Relaxed crystal structures

Ac2Ni2O5 (Pmmm), relaxed in r2SCAN+U:
{"group": "Pmmm", "cell": {"a": 3.799, "b": 3.939, "c": 7.988}, "sites": [["Ac", "2t", 0.5, 0.5, 0.2357], ["Ni", "1a", 0, 0, 0], ["Ni", "1c", 0, 0, 0.5], ["O", "1b", 0.5, 0, 0], ["O", "1e", 0, 0.5, 0], ["O", "2q", 0, 0, 0.2661], ["O", "1g", 0, 0.5, 0.5]]}
